Relaxed structures: Pa-3 RuS2(100) on Fd-3m Ge(100)

1 cell of RuS2(100) on 2 of Ge(100), with [001] along [001]; the film is strained by +0.7% and +0.7% in the plane and −0.1% along its normal. The learned potential PET-MAD placed the film on the substrate, for up to three pairs of terminations. DFT then relaxed up to 6 Å on each side of the interface, with the rest of the substrate held and the rest of the film rigid, and the same atoms of each slab alone.

The interface (32 Ge, 4 H, 16 Ru and 32 S atoms), relaxed in r2SCAN+rVV10:
84
Lattice="4.0008 4.0008 0 -4.0008 4.0008 0 0 0 60.48" pbc="T T F"
H -1.188 2.007 7.914
H 1.194 2.016 7.908
H -1.188 6.008 7.914
H 1.194 6.016 7.908
Ge 0.005 2.009 8.853
Ge 0.005 6.01 8.853
Ge 0.003 0.008 10.23
Ge 0.003 4.009 10.23
Ge -1.997 4.005 11.639
Ge 2.004 4.005 11.639
Ge -2 2.005 13.06
Ge 2.001 2.005 13.06
Ge 0 2 14.477
Ge 0 6.001 14.477
Ge 0 0 15.891
Ge 0 4.001 15.891
Ge -2 4.001 17.306
Ge 2 4.001 17.306
Ge -2 2 18.72
Ge 2 2 18.72
Ge 0 2 20.135
Ge 0 6.001 20.135
Ge 0 0 21.549
Ge 0 4.001 21.549
Ge -2 4.001 22.964
Ge 2 4.001 22.964
Ge -2 2 24.378
Ge 2 2 24.378
Ge -0.001 6.013 25.739
Ge 0.002 2.02 25.838
Ge -0.012 4.096 27.237
Ge 0.019 7.949 27.219
Ge 2.018 4.055 28.626
Ge -2.01 4.028 28.675
Ge -1.266 2.012 30.031
Ge 1.278 2.1 30.005
S -3.272 3.718 31.735
S -0.15 4.719 31.835
Ru 1.814 5.751 32.333
Ru -2.132 5.678 32.361
S 2.947 3.737 32.924
S -0.154 2.836 32.975
S -2.173 4.818 34.57
S 0.941 5.733 34.572
Ru -0.164 3.719 35.191
Ru -0.173 7.722 35.176
S -1.27 1.725 35.801
S 1.832 2.625 35.803
S -3.279 3.718 37.354
S -0.172 4.618 37.356
Ru -2.174 5.721 37.98
Ru 1.824 5.722 37.98
S -0.176 2.823 38.607
S 2.929 3.723 38.606
S -2.176 4.822 40.159
S 0.93 5.723 40.161
Ru -0.172 3.721 40.787
Ru -0.174 7.72 40.786
S -1.275 1.718 41.412
S 1.827 2.616 41.411
S -3.279 3.718 42.965
S -0.172 4.618 42.968
Ru -2.174 5.721 43.592
Ru 1.824 5.722 43.592
S -0.176 2.823 44.219
S 2.929 3.723 44.217
S -2.176 4.822 45.771
S 0.93 5.723 45.772
Ru -0.172 3.721 46.398
Ru -0.174 7.72 46.398
S -1.275 1.718 47.024
S 1.827 2.616 47.023
S -3.268 3.712 48.569
S -0.178 4.625 48.571
Ru -2.183 5.725 49.204
Ru 1.836 5.707 49.204
S -0.192 2.806 49.833
S 2.917 3.7 49.833
S -2.223 4.763 51.409
S 0.876 5.664 51.409
Ru -0.218 3.609 51.891
Ru -0.277 7.669 51.892
S -1.303 1.671 52.579
S 1.781 2.583 52.582

The strained slab of Pa-3 RuS2(100) alone (16 Ru and 32 S atoms), relaxed in r2SCAN+rVV10:
48
Lattice="4.0008 4.0008 0 -4.0008 4.0008 0 0 0 34.56" pbc="T T F"
S -3.274 3.756 6.885
S -0.188 4.673 6.886
Ru -2.202 5.678 7.574
Ru 1.734 5.744 7.574
S -0.205 2.841 8.069
S 2.897 3.739 8.069
S -2.165 4.873 9.636
S 0.93 5.779 9.636
Ru -0.16 3.778 10.271
Ru -0.167 7.784 10.27
S -1.258 1.78 10.906
S 1.836 2.686 10.906
S -3.262 3.785 12.445
S -0.155 4.685 12.448
Ru -2.158 5.787 13.072
Ru 1.841 5.789 13.072
S -0.159 2.89 13.699
S 2.946 3.79 13.697
S -2.16 4.889 15.251
S 0.947 5.79 15.252
Ru -0.155 3.788 15.878
Ru -0.157 7.787 15.878
S -1.258 1.784 16.504
S 1.844 2.683 16.503
S -3.262 3.785 18.057
S -0.155 4.685 18.059
Ru -2.158 5.787 18.683
Ru 1.841 5.789 18.683
S -0.159 2.89 19.31
S 2.946 3.79 19.309
S -2.16 4.889 20.862
S 0.947 5.79 20.864
Ru -0.155 3.788 21.49
Ru -0.157 7.787 21.489
S -1.258 1.784 22.115
S 1.844 2.683 22.114
S -3.251 3.779 23.661
S -0.161 4.692 23.662
Ru -2.166 5.792 24.296
Ru 1.853 5.774 24.295
S -0.175 2.873 24.924
S 2.934 3.766 24.925
S -2.206 4.83 26.501
S 0.893 5.731 26.501
Ru -0.201 3.676 26.982
Ru -0.26 7.736 26.983
S -1.287 1.738 27.67
S 1.798 2.65 27.673
